Relaxed surfaces of Sc5Ni8B6C7 (I4/mmm)

Miller indices refer to the conventional cell with roughly a = 3.4 Å, c = 46.2 Å. A slab's termination, or an adsorbate's site, needn't be the most stable one. Unless it was free, the lattice is the bulk crystal's, which may come from another functional.

A (001) slab (6 B, 7 C, 8 Ni and 5 Sc atoms), relaxed in r2SCAN:
26
Lattice="3.3575 0 0 0 3.3575 0 0 0 35.9637" pbc="T T F"
C 0 0 7.408
Sc 1.679 1.679 7.628
C 0 0 8.788
Ni 1.679 0 9.989
Ni 0 1.679 9.989
B 1.679 1.679 11.211
Sc 0 0 12.584
C 1.679 1.679 12.688
B 1.679 1.679 14.16
Ni 1.679 0 15.33
Ni 0 1.679 15.33
B 0 0 16.5
C 0 0 17.982
Sc 1.679 1.679 17.982
B 0 0 19.463
Ni 1.679 0 20.634
Ni 0 1.679 20.634
B 1.679 1.679 21.804
C 1.679 1.679 23.276
Sc 0 0 23.38
B 1.679 1.679 24.752
Ni 1.679 0 25.974
Ni 0 1.679 25.974
C 0 0 27.176
Sc 1.679 1.679 28.335
C 0 0 28.555

A (001) slab with H added as an adsorbate (24 B, 28 C, 1 H, 32 Ni and 20 Sc atoms), relaxed in r2SCAN with the first 84 atoms held:
105
Lattice="6.715 0 0 0 6.715 0 0 0 35.9637" pbc="T T F"
C 0 0 6.158
C 3.358 0 6.158
C 0 3.358 6.158
C 3.358 3.358 6.158
Sc 1.679 1.679 6.378
Sc 5.036 1.679 6.378
Sc 1.679 5.036 6.378
Sc 5.036 5.036 6.378
C 0 0 7.538
C 3.358 0 7.538
C 0 3.358 7.538
C 3.358 3.358 7.538
Ni 1.679 0 8.739
Ni 5.036 0 8.739
Ni 0 1.679 8.739
Ni 3.358 1.679 8.739
Ni 1.679 3.358 8.739
Ni 5.036 3.358 8.739
Ni 0 5.036 8.739
Ni 3.358 5.036 8.739
B 1.679 1.679 9.961
B 5.036 1.679 9.961
B 1.679 5.036 9.961
B 5.036 5.036 9.961
Sc 0 0 11.334
Sc 3.358 0 11.334
Sc 0 3.358 11.334
Sc 3.358 3.358 11.334
C 1.679 1.679 11.438
C 5.036 1.679 11.438
C 1.679 5.036 11.438
C 5.036 5.036 11.438
B 1.679 1.679 12.91
B 5.036 1.679 12.91
B 1.679 5.036 12.91
B 5.036 5.036 12.91
Ni 1.679 0 14.08
Ni 5.036 0 14.08
Ni 0 1.679 14.08
Ni 3.358 1.679 14.08
Ni 1.679 3.358 14.08
Ni 5.036 3.358 14.08
Ni 0 5.036 14.08
Ni 3.358 5.036 14.08
B 0 0 15.25
B 3.358 0 15.25
B 0 3.358 15.25
B 3.358 3.358 15.25
C 0 0 16.732
C 3.358 0 16.732
Sc 1.679 1.679 16.732
Sc 5.036 1.679 16.732
C 0 3.358 16.732
C 3.358 3.358 16.732
Sc 1.679 5.036 16.732
Sc 5.036 5.036 16.732
B 0 0 18.213
B 3.358 0 18.213
B 0 3.358 18.213
B 3.358 3.358 18.213
Ni 1.679 0 19.384
Ni 5.036 0 19.384
Ni 0 1.679 19.384
Ni 3.358 1.679 19.384
Ni 1.679 3.358 19.384
Ni 5.036 3.358 19.384
Ni 0 5.036 19.384
Ni 3.358 5.036 19.384
B 1.679 1.679 20.554
B 5.036 1.679 20.554
B 1.679 5.036 20.554
B 5.036 5.036 20.554
C 1.679 1.679 22.026
C 5.036 1.679 22.026
C 1.679 5.036 22.026
C 5.036 5.036 22.026
Sc 0 0 22.13
Sc 3.358 0 22.13
Sc 0 3.358 22.13
Sc 3.358 3.358 22.13
B 1.679 1.679 23.502
B 5.036 1.679 23.502
B 1.679 5.036 23.502
B 5.036 5.036 23.502
Ni 1.688 0 24.727
Ni 5.028 0 24.727
Ni 3.358 1.687 24.705
Ni 1.669 3.359 24.705
Ni 5.046 3.359 24.705
Ni 3.358 5.025 24.718
Ni 0 1.658 24.761
Ni 0 5.064 24.792
C 0 3.349 25.924
C 3.358 3.347 25.908
C 3.358 6.7 25.92
C 0 0.037 25.974
Sc 1.717 1.675 27.013
Sc 4.998 1.675 27.013
Sc 1.674 5.004 27.076
Sc 5.041 5.004 27.076
C 0 3.299 27.302
C 3.358 3.33 27.292
C 3.358 6.686 27.301
C 0 6.594 27.417
H 0 0.714 28.166

A (001) slab with H added as an adsorbate (24 B, 28 C, 1 H, 32 Ni and 20 Sc atoms), relaxed in r2SCAN with the first 84 atoms held:
105
Lattice="6.715 0 0 0 6.715 0 0 0 35.9637" pbc="T T F"
C 0 0 6.158
C 3.358 0 6.158
C 0 3.358 6.158
C 3.358 3.358 6.158
Sc 1.679 1.679 6.378
Sc 5.036 1.679 6.378
Sc 1.679 5.036 6.378
Sc 5.036 5.036 6.378
C 0 0 7.538
C 3.358 0 7.538
C 0 3.358 7.538
C 3.358 3.358 7.538
Ni 1.679 0 8.739
Ni 5.036 0 8.739
Ni 0 1.679 8.739
Ni 3.358 1.679 8.739
Ni 1.679 3.358 8.739
Ni 5.036 3.358 8.739
Ni 0 5.036 8.739
Ni 3.358 5.036 8.739
B 1.679 1.679 9.961
B 5.036 1.679 9.961
B 1.679 5.036 9.961
B 5.036 5.036 9.961
Sc 0 0 11.334
Sc 3.358 0 11.334
Sc 0 3.358 11.334
Sc 3.358 3.358 11.334
C 1.679 1.679 11.438
C 5.036 1.679 11.438
C 1.679 5.036 11.438
C 5.036 5.036 11.438
B 1.679 1.679 12.91
B 5.036 1.679 12.91
B 1.679 5.036 12.91
B 5.036 5.036 12.91
Ni 1.679 0 14.08
Ni 5.036 0 14.08
Ni 0 1.679 14.08
Ni 3.358 1.679 14.08
Ni 1.679 3.358 14.08
Ni 5.036 3.358 14.08
Ni 0 5.036 14.08
Ni 3.358 5.036 14.08
B 0 0 15.25
B 3.358 0 15.25
B 0 3.358 15.25
B 3.358 3.358 15.25
C 0 0 16.732
C 3.358 0 16.732
Sc 1.679 1.679 16.732
Sc 5.036 1.679 16.732
C 0 3.358 16.732
C 3.358 3.358 16.732
Sc 1.679 5.036 16.732
Sc 5.036 5.036 16.732
B 0 0 18.213
B 3.358 0 18.213
B 0 3.358 18.213
B 3.358 3.358 18.213
Ni 1.679 0 19.384
Ni 5.036 0 19.384
Ni 0 1.679 19.384
Ni 3.358 1.679 19.384
Ni 1.679 3.358 19.384
Ni 5.036 3.358 19.384
Ni 0 5.036 19.384
Ni 3.358 5.036 19.384
B 1.679 1.679 20.554
B 5.036 1.679 20.554
B 1.679 5.036 20.554
B 5.036 5.036 20.554
C 1.679 1.679 22.026
C 5.036 1.679 22.026
C 1.679 5.036 22.026
C 5.036 5.036 22.026
Sc 0 0 22.13
Sc 3.358 0 22.13
Sc 0 3.358 22.13
Sc 3.358 3.358 22.13
B 1.679 1.679 23.502
B 5.036 1.679 23.502
B 1.679 5.036 23.502
B 5.036 5.036 23.502
Ni 3.358 1.679 24.711
Ni 1.679 3.358 24.711
Ni 5.036 3.358 24.711
Ni 3.358 5.036 24.711
Ni 1.67 0 24.753
Ni 5.045 0 24.753
Ni 0 1.67 24.753
Ni 0 5.045 24.753
C 3.358 0 25.929
C 0 3.358 25.929
C 3.358 3.358 25.922
C 0 0 26.001
Sc 1.701 1.701 27.028
Sc 5.014 1.701 27.028
Sc 1.701 5.014 27.028
Sc 5.014 5.014 27.028
C 3.358 0 27.312
C 0 3.358 27.312
C 3.358 3.358 27.308
C 0 0 27.421
H 0 0 28.501

A (001) slab with CO added as an adsorbate (24 B, 29 C, 32 Ni, 1 O and 20 Sc atoms), relaxed in r2SCAN with the first 84 atoms held:
106
Lattice="6.715 0 0 0 6.715 0 0 0 35.9637" pbc="T T F"
C 0 0 6.158
C 3.358 0 6.158
C 0 3.358 6.158
C 3.358 3.358 6.158
Sc 1.679 1.679 6.378
Sc 5.036 1.679 6.378
Sc 1.679 5.036 6.378
Sc 5.036 5.036 6.378
C 0 0 7.538
C 3.358 0 7.538
C 0 3.358 7.538
C 3.358 3.358 7.538
Ni 1.679 0 8.739
Ni 5.036 0 8.739
Ni 0 1.679 8.739
Ni 3.358 1.679 8.739
Ni 1.679 3.358 8.739
Ni 5.036 3.358 8.739
Ni 0 5.036 8.739
Ni 3.358 5.036 8.739
B 1.679 1.679 9.961
B 5.036 1.679 9.961
B 1.679 5.036 9.961
B 5.036 5.036 9.961
Sc 0 0 11.334
Sc 3.358 0 11.334
Sc 0 3.358 11.334
Sc 3.358 3.358 11.334
C 1.679 1.679 11.438
C 5.036 1.679 11.438
C 1.679 5.036 11.438
C 5.036 5.036 11.438
B 1.679 1.679 12.91
B 5.036 1.679 12.91
B 1.679 5.036 12.91
B 5.036 5.036 12.91
Ni 1.679 0 14.08
Ni 5.036 0 14.08
Ni 0 1.679 14.08
Ni 3.358 1.679 14.08
Ni 1.679 3.358 14.08
Ni 5.036 3.358 14.08
Ni 0 5.036 14.08
Ni 3.358 5.036 14.08
B 0 0 15.25
B 3.358 0 15.25
B 0 3.358 15.25
B 3.358 3.358 15.25
C 0 0 16.732
C 3.358 0 16.732
Sc 1.679 1.679 16.732
Sc 5.036 1.679 16.732
C 0 3.358 16.732
C 3.358 3.358 16.732
Sc 1.679 5.036 16.732
Sc 5.036 5.036 16.732
B 0 0 18.213
B 3.358 0 18.213
B 0 3.358 18.213
B 3.358 3.358 18.213
Ni 1.679 0 19.384
Ni 5.036 0 19.384
Ni 0 1.679 19.384
Ni 3.358 1.679 19.384
Ni 1.679 3.358 19.384
Ni 5.036 3.358 19.384
Ni 0 5.036 19.384
Ni 3.358 5.036 19.384
B 1.679 1.679 20.554
B 5.036 1.679 20.554
B 1.679 5.036 20.554
B 5.036 5.036 20.554
C 1.679 1.679 22.026
C 5.036 1.679 22.026
C 1.679 5.036 22.026
C 5.036 5.036 22.026
Sc 0 0 22.13
Sc 3.358 0 22.13
Sc 0 3.358 22.13
Sc 3.358 3.358 22.13
B 1.679 1.679 23.502
B 5.036 1.679 23.502
B 1.679 5.036 23.502
B 5.036 5.036 23.502
Ni 3.358 1.679 24.708
Ni 1.679 3.358 24.701
Ni 5.036 3.358 24.701
Ni 3.358 5.033 24.705
Ni 0 1.67 24.76
Ni 0 5.048 24.763
Ni 1.671 6.713 24.756
Ni 5.044 6.713 24.756
C 3.358 3.348 25.889
C 0 3.352 25.9
C 3.358 6.713 25.906
C 0 0.018 25.975
Sc 1.724 1.707 27.024
Sc 4.991 1.707 27.024
Sc 1.718 4.983 27.041
Sc 4.997 4.983 27.041
C 0 3.346 27.281
C 3.358 3.35 27.282
C 3.358 6.7 27.288
C 0 6.646 27.45
C 0 0.438 28.653
O 0 0.715 29.807

A (001) slab with CO added as an adsorbate (24 B, 29 C, 32 Ni, 1 O and 20 Sc atoms), relaxed in r2SCAN with the first 84 atoms held:
106
Lattice="6.715 0 0 0 6.715 0 0 0 35.9637" pbc="T T F"
C 0 0 6.158
C 3.358 0 6.158
C 0 3.358 6.158
C 3.358 3.358 6.158
Sc 1.679 1.679 6.378
Sc 5.036 1.679 6.378
Sc 1.679 5.036 6.378
Sc 5.036 5.036 6.378
C 0 0 7.538
C 3.358 0 7.538
C 0 3.358 7.538
C 3.358 3.358 7.538
Ni 1.679 0 8.739
Ni 5.036 0 8.739
Ni 0 1.679 8.739
Ni 3.358 1.679 8.739
Ni 1.679 3.358 8.739
Ni 5.036 3.358 8.739
Ni 0 5.036 8.739
Ni 3.358 5.036 8.739
B 1.679 1.679 9.961
B 5.036 1.679 9.961
B 1.679 5.036 9.961
B 5.036 5.036 9.961
Sc 0 0 11.334
Sc 3.358 0 11.334
Sc 0 3.358 11.334
Sc 3.358 3.358 11.334
C 1.679 1.679 11.438
C 5.036 1.679 11.438
C 1.679 5.036 11.438
C 5.036 5.036 11.438
B 1.679 1.679 12.91
B 5.036 1.679 12.91
B 1.679 5.036 12.91
B 5.036 5.036 12.91
Ni 1.679 0 14.08
Ni 5.036 0 14.08
Ni 0 1.679 14.08
Ni 3.358 1.679 14.08
Ni 1.679 3.358 14.08
Ni 5.036 3.358 14.08
Ni 0 5.036 14.08
Ni 3.358 5.036 14.08
B 0 0 15.25
B 3.358 0 15.25
B 0 3.358 15.25
B 3.358 3.358 15.25
C 0 0 16.732
C 3.358 0 16.732
Sc 1.679 1.679 16.732
Sc 5.036 1.679 16.732
C 0 3.358 16.732
C 3.358 3.358 16.732
Sc 1.679 5.036 16.732
Sc 5.036 5.036 16.732
B 0 0 18.213
B 3.358 0 18.213
B 0 3.358 18.213
B 3.358 3.358 18.213
Ni 1.679 0 19.384
Ni 5.036 0 19.384
Ni 0 1.679 19.384
Ni 3.358 1.679 19.384
Ni 1.679 3.358 19.384
Ni 5.036 3.358 19.384
Ni 0 5.036 19.384
Ni 3.358 5.036 19.384
B 1.679 1.679 20.554
B 5.036 1.679 20.554
B 1.679 5.036 20.554
B 5.036 5.036 20.554
C 1.679 1.679 22.026
C 5.036 1.679 22.026
C 1.679 5.036 22.026
C 5.036 5.036 22.026
Sc 0 0 22.13
Sc 3.358 0 22.13
Sc 0 3.358 22.13
Sc 3.358 3.358 22.13
B 1.679 1.679 23.502
B 5.036 1.679 23.502
B 1.679 5.036 23.502
B 5.036 5.036 23.502
Ni 1.687 0.003 24.724
Ni 3.356 1.691 24.73
Ni 1.679 3.352 24.701
Ni 5.04 3.362 24.698
Ni 3.358 5.026 24.721
Ni 0.004 5.057 24.74
Ni 5.024 6.714 24.712
Ni 0.003 1.664 24.773
C 0.009 3.365 25.878
C 3.389 3.373 25.905
C 3.366 6.7 25.889
C 6.65 6.69 25.919
Sc 1.743 5.009 27.017
Sc 5.045 5.011 27.049
Sc 5.048 1.673 27.151
C 0.058 3.39 27.243
C 3.375 0.004 27.263
C 3.385 3.342 27.287
C 0.129 6.708 27.31
Sc 1.766 1.695 27.572
C 6.557 0.792 28.477
O 0.792 1.086 29.301

A (001) slab with CO added as an adsorbate (24 B, 29 C, 32 Ni, 1 O and 20 Sc atoms), relaxed in r2SCAN with the first 84 atoms held:
106
Lattice="6.715 0 0 0 6.715 0 0 0 35.9637" pbc="T T F"
C 0 0 6.158
C 3.358 0 6.158
C 0 3.358 6.158
C 3.358 3.358 6.158
Sc 1.679 1.679 6.378
Sc 5.036 1.679 6.378
Sc 1.679 5.036 6.378
Sc 5.036 5.036 6.378
C 0 0 7.538
C 3.358 0 7.538
C 0 3.358 7.538
C 3.358 3.358 7.538
Ni 1.679 0 8.739
Ni 5.036 0 8.739
Ni 0 1.679 8.739
Ni 3.358 1.679 8.739
Ni 1.679 3.358 8.739
Ni 5.036 3.358 8.739
Ni 0 5.036 8.739
Ni 3.358 5.036 8.739
B 1.679 1.679 9.961
B 5.036 1.679 9.961
B 1.679 5.036 9.961
B 5.036 5.036 9.961
Sc 0 0 11.334
Sc 3.358 0 11.334
Sc 0 3.358 11.334
Sc 3.358 3.358 11.334
C 1.679 1.679 11.438
C 5.036 1.679 11.438
C 1.679 5.036 11.438
C 5.036 5.036 11.438
B 1.679 1.679 12.91
B 5.036 1.679 12.91
B 1.679 5.036 12.91
B 5.036 5.036 12.91
Ni 1.679 0 14.08
Ni 5.036 0 14.08
Ni 0 1.679 14.08
Ni 3.358 1.679 14.08
Ni 1.679 3.358 14.08
Ni 5.036 3.358 14.08
Ni 0 5.036 14.08
Ni 3.358 5.036 14.08
B 0 0 15.25
B 3.358 0 15.25
B 0 3.358 15.25
B 3.358 3.358 15.25
C 0 0 16.732
C 3.358 0 16.732
Sc 1.679 1.679 16.732
Sc 5.036 1.679 16.732
C 0 3.358 16.732
C 3.358 3.358 16.732
Sc 1.679 5.036 16.732
Sc 5.036 5.036 16.732
B 0 0 18.213
B 3.358 0 18.213
B 0 3.358 18.213
B 3.358 3.358 18.213
Ni 1.679 0 19.384
Ni 5.036 0 19.384
Ni 0 1.679 19.384
Ni 3.358 1.679 19.384
Ni 1.679 3.358 19.384
Ni 5.036 3.358 19.384
Ni 0 5.036 19.384
Ni 3.358 5.036 19.384
B 1.679 1.679 20.554
B 5.036 1.679 20.554
B 1.679 5.036 20.554
B 5.036 5.036 20.554
C 1.679 1.679 22.026
C 5.036 1.679 22.026
C 1.679 5.036 22.026
C 5.036 5.036 22.026
Sc 0 0 22.13
Sc 3.358 0 22.13
Sc 0 3.358 22.13
Sc 3.358 3.358 22.13
B 1.679 1.679 23.502
B 5.036 1.679 23.502
B 1.679 5.036 23.502
B 5.036 5.036 23.502
Ni 5.036 -0.001 24.722
Ni 3.359 1.679 24.726
Ni 6.714 1.679 24.726
Ni 1.679 3.359 24.726
Ni 5.036 3.358 24.722
Ni 3.358 5.037 24.722
Ni 6.714 5.037 24.722
Ni 1.679 6.714 24.726
C 0.011 0.012 25.929
C 3.346 0.012 25.929
C 0.011 3.347 25.928
C 3.346 3.347 25.928
Sc 1.679 1.679 27.091
Sc 5.036 1.679 27.085
Sc 1.679 5.037 27.085
Sc 5.036 5.037 27.128
C 3.381 3.381 27.305
C 6.691 3.381 27.305
C 3.381 6.692 27.306
C 6.691 6.692 27.306
C 1.679 1.662 29.411
O 1.679 1.647 30.543

A (001) slab (24 B, 28 C, 32 Ni and 20 Sc atoms), relaxed in r2SCAN with the first 84 atoms held:
104
Lattice="6.715 0 0 0 6.715 0 0 0 35.9637" pbc="T T F"
C 0 0 6.158
C 3.358 0 6.158
C 0 3.358 6.158
C 3.358 3.358 6.158
Sc 1.679 1.679 6.378
Sc 5.036 1.679 6.378
Sc 1.679 5.036 6.378
Sc 5.036 5.036 6.378
C 0 0 7.538
C 3.358 0 7.538
C 0 3.358 7.538
C 3.358 3.358 7.538
Ni 1.679 0 8.739
Ni 5.036 0 8.739
Ni 0 1.679 8.739
Ni 3.358 1.679 8.739
Ni 1.679 3.358 8.739
Ni 5.036 3.358 8.739
Ni 0 5.036 8.739
Ni 3.358 5.036 8.739
B 1.679 1.679 9.961
B 5.036 1.679 9.961
B 1.679 5.036 9.961
B 5.036 5.036 9.961
Sc 0 0 11.334
Sc 3.358 0 11.334
Sc 0 3.358 11.334
Sc 3.358 3.358 11.334
C 1.679 1.679 11.438
C 5.036 1.679 11.438
C 1.679 5.036 11.438
C 5.036 5.036 11.438
B 1.679 1.679 12.91
B 5.036 1.679 12.91
B 1.679 5.036 12.91
B 5.036 5.036 12.91
Ni 1.679 0 14.08
Ni 5.036 0 14.08
Ni 0 1.679 14.08
Ni 3.358 1.679 14.08
Ni 1.679 3.358 14.08
Ni 5.036 3.358 14.08
Ni 0 5.036 14.08
Ni 3.358 5.036 14.08
B 0 0 15.25
B 3.358 0 15.25
B 0 3.358 15.25
B 3.358 3.358 15.25
C 0 0 16.732
C 3.358 0 16.732
Sc 1.679 1.679 16.732
Sc 5.036 1.679 16.732
C 0 3.358 16.732
C 3.358 3.358 16.732
Sc 1.679 5.036 16.732
Sc 5.036 5.036 16.732
B 0 0 18.213
B 3.358 0 18.213
B 0 3.358 18.213
B 3.358 3.358 18.213
Ni 1.679 0 19.384
Ni 5.036 0 19.384
Ni 0 1.679 19.384
Ni 3.358 1.679 19.384
Ni 1.679 3.358 19.384
Ni 5.036 3.358 19.384
Ni 0 5.036 19.384
Ni 3.358 5.036 19.384
B 1.679 1.679 20.554
B 5.036 1.679 20.554
B 1.679 5.036 20.554
B 5.036 5.036 20.554
C 1.679 1.679 22.026
C 5.036 1.679 22.026
C 1.679 5.036 22.026
C 5.036 5.036 22.026
Sc 0 0 22.13
Sc 3.358 0 22.13
Sc 0 3.358 22.13
Sc 3.358 3.358 22.13
B 1.679 1.679 23.502
B 5.036 1.679 23.502
B 1.679 5.036 23.502
B 5.036 5.036 23.502
Ni 5.036 0 24.728
Ni 3.358 1.68 24.727
Ni 6.714 1.678 24.727
Ni 1.677 3.359 24.727
Ni 5.037 3.358 24.728
Ni 0 5.037 24.727
Ni 3.357 5.036 24.728
Ni 1.679 6.714 24.727
C 3.355 0 25.929
C 6.712 0 25.93
C 3.356 3.358 25.929
C 6.714 3.357 25.93
Sc 1.676 1.678 27.083
Sc 5.033 1.679 27.09
Sc 1.676 5.036 27.091
Sc 5.034 5.036 27.091
C 3.356 -0.001 27.31
C 3.356 3.359 27.309
C 6.712 3.358 27.31
C 6.712 6.714 27.31

A (001) slab (24 B, 28 C, 32 Ni and 20 Sc atoms), relaxed in HSE06+D4 with the first 84 atoms held:
104
Lattice="6.715 0 0 0 6.715 0 0 0 35.9637" pbc="T T F"
C 0 0 6.158
C 3.358 0 6.158
C 0 3.358 6.158
C 3.358 3.358 6.158
Sc 1.679 1.679 6.378
Sc 5.036 1.679 6.378
Sc 1.679 5.036 6.378
Sc 5.036 5.036 6.378
C 0 0 7.538
C 3.358 0 7.538
C 0 3.358 7.538
C 3.358 3.358 7.538
Ni 1.679 0 8.739
Ni 5.036 0 8.739
Ni 0 1.679 8.739
Ni 3.358 1.679 8.739
Ni 1.679 3.358 8.739
Ni 5.036 3.358 8.739
Ni 0 5.036 8.739
Ni 3.358 5.036 8.739
B 1.679 1.679 9.961
B 5.036 1.679 9.961
B 1.679 5.036 9.961
B 5.036 5.036 9.961
Sc 0 0 11.334
Sc 3.358 0 11.334
Sc 0 3.358 11.334
Sc 3.358 3.358 11.334
C 1.679 1.679 11.438
C 5.036 1.679 11.438
C 1.679 5.036 11.438
C 5.036 5.036 11.438
B 1.679 1.679 12.91
B 5.036 1.679 12.91
B 1.679 5.036 12.91
B 5.036 5.036 12.91
Ni 1.679 0 14.08
Ni 5.036 0 14.08
Ni 0 1.679 14.08
Ni 3.358 1.679 14.08
Ni 1.679 3.358 14.08
Ni 5.036 3.358 14.08
Ni 0 5.036 14.08
Ni 3.358 5.036 14.08
B 0 0 15.25
B 3.358 0 15.25
B 0 3.358 15.25
B 3.358 3.358 15.25
C 0 0 16.732
C 3.358 0 16.732
Sc 1.679 1.679 16.732
Sc 5.036 1.679 16.732
C 0 3.358 16.732
C 3.358 3.358 16.732
Sc 1.679 5.036 16.732
Sc 5.036 5.036 16.732
B 0 0 18.213
B 3.358 0 18.213
B 0 3.358 18.213
B 3.358 3.358 18.213
Ni 1.679 0 19.384
Ni 5.036 0 19.384
Ni 0 1.679 19.384
Ni 3.358 1.679 19.384
Ni 1.679 3.358 19.384
Ni 5.036 3.358 19.384
Ni 0 5.036 19.384
Ni 3.358 5.036 19.384
B 1.679 1.679 20.554
B 5.036 1.679 20.554
B 1.679 5.036 20.554
B 5.036 5.036 20.554
C 1.679 1.679 22.026
C 5.036 1.679 22.026
C 1.679 5.036 22.026
C 5.036 5.036 22.026
Sc 0 0 22.13
Sc 3.358 0 22.13
Sc 0 3.358 22.13
Sc 3.358 3.358 22.13
B 1.679 1.679 23.502
B 5.036 1.679 23.502
B 1.679 5.036 23.502
B 5.036 5.036 23.502
Ni 1.679 0 24.7
Ni 5.036 0 24.7
Ni 0 1.679 24.7
Ni 3.358 1.679 24.7
Ni 1.679 3.358 24.7
Ni 5.036 3.358 24.7
Ni 0 5.036 24.7
Ni 3.358 5.036 24.7
C 0 0 25.908
C 3.358 0 25.908
C 0 3.358 25.908
C 3.358 3.358 25.908
Sc 1.679 1.679 27.019
Sc 5.036 1.679 27.019
Sc 1.679 5.036 27.019
Sc 5.036 5.036 27.019
C 0 0 27.269
C 3.358 0 27.269
C 0 3.358 27.269
C 3.358 3.358 27.269

A (001) slab with H added as an adsorbate (24 B, 28 C, 1 H, 32 Ni and 20 Sc atoms), relaxed in HSE06+D4 with the first 84 atoms held:
105
Lattice="6.715 0 0 0 6.715 0 0 0 35.9637" pbc="T T F"
C 0 0 6.158
C 3.358 0 6.158
C 0 3.358 6.158
C 3.358 3.358 6.158
Sc 1.679 1.679 6.378
Sc 5.036 1.679 6.378
Sc 1.679 5.036 6.378
Sc 5.036 5.036 6.378
C 0 0 7.538
C 3.358 0 7.538
C 0 3.358 7.538
C 3.358 3.358 7.538
Ni 1.679 0 8.739
Ni 5.036 0 8.739
Ni 0 1.679 8.739
Ni 3.358 1.679 8.739
Ni 1.679 3.358 8.739
Ni 5.036 3.358 8.739
Ni 0 5.036 8.739
Ni 3.358 5.036 8.739
B 1.679 1.679 9.961
B 5.036 1.679 9.961
B 1.679 5.036 9.961
B 5.036 5.036 9.961
Sc 0 0 11.334
Sc 3.358 0 11.334
Sc 0 3.358 11.334
Sc 3.358 3.358 11.334
C 1.679 1.679 11.438
C 5.036 1.679 11.438
C 1.679 5.036 11.438
C 5.036 5.036 11.438
B 1.679 1.679 12.91
B 5.036 1.679 12.91
B 1.679 5.036 12.91
B 5.036 5.036 12.91
Ni 1.679 0 14.08
Ni 5.036 0 14.08
Ni 0 1.679 14.08
Ni 3.358 1.679 14.08
Ni 1.679 3.358 14.08
Ni 5.036 3.358 14.08
Ni 0 5.036 14.08
Ni 3.358 5.036 14.08
B 0 0 15.25
B 3.358 0 15.25
B 0 3.358 15.25
B 3.358 3.358 15.25
C 0 0 16.732
C 3.358 0 16.732
Sc 1.679 1.679 16.732
Sc 5.036 1.679 16.732
C 0 3.358 16.732
C 3.358 3.358 16.732
Sc 1.679 5.036 16.732
Sc 5.036 5.036 16.732
B 0 0 18.213
B 3.358 0 18.213
B 0 3.358 18.213
B 3.358 3.358 18.213
Ni 1.679 0 19.384
Ni 5.036 0 19.384
Ni 0 1.679 19.384
Ni 3.358 1.679 19.384
Ni 1.679 3.358 19.384
Ni 5.036 3.358 19.384
Ni 0 5.036 19.384
Ni 3.358 5.036 19.384
B 1.679 1.679 20.554
B 5.036 1.679 20.554
B 1.679 5.036 20.554
B 5.036 5.036 20.554
C 1.679 1.679 22.026
C 5.036 1.679 22.026
C 1.679 5.036 22.026
C 5.036 5.036 22.026
Sc 0 0 22.13
Sc 3.358 0 22.13
Sc 0 3.358 22.13
Sc 3.358 3.358 22.13
B 1.679 1.679 23.502
B 5.036 1.679 23.502
B 1.679 5.036 23.502
B 5.036 5.036 23.502
Ni 0 1.659 24.733
Ni 3.358 1.679 24.677
Ni 1.676 3.359 24.675
Ni 5.039 3.359 24.675
Ni 3.358 5.029 24.691
Ni 1.681 6.714 24.691
Ni 5.034 6.714 24.691
Ni 0 5.06 24.767
C 0 0.044 25.939
C 3.358 3.335 25.887
C 0 3.359 25.896
C 3.358 6.69 25.889
Sc 1.711 1.665 26.939
Sc 5.004 1.665 26.939
Sc 1.662 5.007 27.009
Sc 5.053 5.007 27.009
C 3.358 3.327 27.246
C 3.358 6.676 27.249
C 0 3.275 27.255
C 0 6.587 27.373
H 0 0.685 28.141

A (001) slab with CO added as an adsorbate (24 B, 29 C, 32 Ni, 1 O and 20 Sc atoms), relaxed in HSE06+D4 with the first 84 atoms held:
106
Lattice="6.715 0 0 0 6.715 0 0 0 35.9637" pbc="T T F"
C 0 0 6.158
C 3.358 0 6.158
C 0 3.358 6.158
C 3.358 3.358 6.158
Sc 1.679 1.679 6.378
Sc 5.036 1.679 6.378
Sc 1.679 5.036 6.378
Sc 5.036 5.036 6.378
C 0 0 7.538
C 3.358 0 7.538
C 0 3.358 7.538
C 3.358 3.358 7.538
Ni 1.679 0 8.739
Ni 5.036 0 8.739
Ni 0 1.679 8.739
Ni 3.358 1.679 8.739
Ni 1.679 3.358 8.739
Ni 5.036 3.358 8.739
Ni 0 5.036 8.739
Ni 3.358 5.036 8.739
B 1.679 1.679 9.961
B 5.036 1.679 9.961
B 1.679 5.036 9.961
B 5.036 5.036 9.961
Sc 0 0 11.334
Sc 3.358 0 11.334
Sc 0 3.358 11.334
Sc 3.358 3.358 11.334
C 1.679 1.679 11.438
C 5.036 1.679 11.438
C 1.679 5.036 11.438
C 5.036 5.036 11.438
B 1.679 1.679 12.91
B 5.036 1.679 12.91
B 1.679 5.036 12.91
B 5.036 5.036 12.91
Ni 1.679 0 14.08
Ni 5.036 0 14.08
Ni 0 1.679 14.08
Ni 3.358 1.679 14.08
Ni 1.679 3.358 14.08
Ni 5.036 3.358 14.08
Ni 0 5.036 14.08
Ni 3.358 5.036 14.08
B 0 0 15.25
B 3.358 0 15.25
B 0 3.358 15.25
B 3.358 3.358 15.25
C 0 0 16.732
C 3.358 0 16.732
Sc 1.679 1.679 16.732
Sc 5.036 1.679 16.732
C 0 3.358 16.732
C 3.358 3.358 16.732
Sc 1.679 5.036 16.732
Sc 5.036 5.036 16.732
B 0 0 18.213
B 3.358 0 18.213
B 0 3.358 18.213
B 3.358 3.358 18.213
Ni 1.679 0 19.384
Ni 5.036 0 19.384
Ni 0 1.679 19.384
Ni 3.358 1.679 19.384
Ni 1.679 3.358 19.384
Ni 5.036 3.358 19.384
Ni 0 5.036 19.384
Ni 3.358 5.036 19.384
B 1.679 1.679 20.554
B 5.036 1.679 20.554
B 1.679 5.036 20.554
B 5.036 5.036 20.554
C 1.679 1.679 22.026
C 5.036 1.679 22.026
C 1.679 5.036 22.026
C 5.036 5.036 22.026
Sc 0 0 22.13
Sc 3.358 0 22.13
Sc 0 3.358 22.13
Sc 3.358 3.358 22.13
B 1.679 1.679 23.502
B 5.036 1.679 23.502
B 1.679 5.036 23.502
B 5.036 5.036 23.502
Ni 0 1.67 24.728
Ni 3.358 1.681 24.673
Ni 1.678 3.358 24.67
Ni 5.037 3.358 24.67
Ni 0 5.049 24.737
Ni 3.358 5.031 24.673
Ni 1.672 6.714 24.729
Ni 5.043 6.714 24.729
C 0 0.011 25.948
C 3.358 3.348 25.863
C 0 3.355 25.869
C 3.358 6.712 25.872
Sc 1.712 1.7 26.945
Sc 5.003 1.7 26.945
Sc 1.706 5 26.959
Sc 5.01 5 26.959
C 0 3.344 27.233
C 3.358 3.351 27.225
C 3.358 6.702 27.237
C 0 6.667 27.422
C 0 0.317 28.661
O 0 0.545 29.817
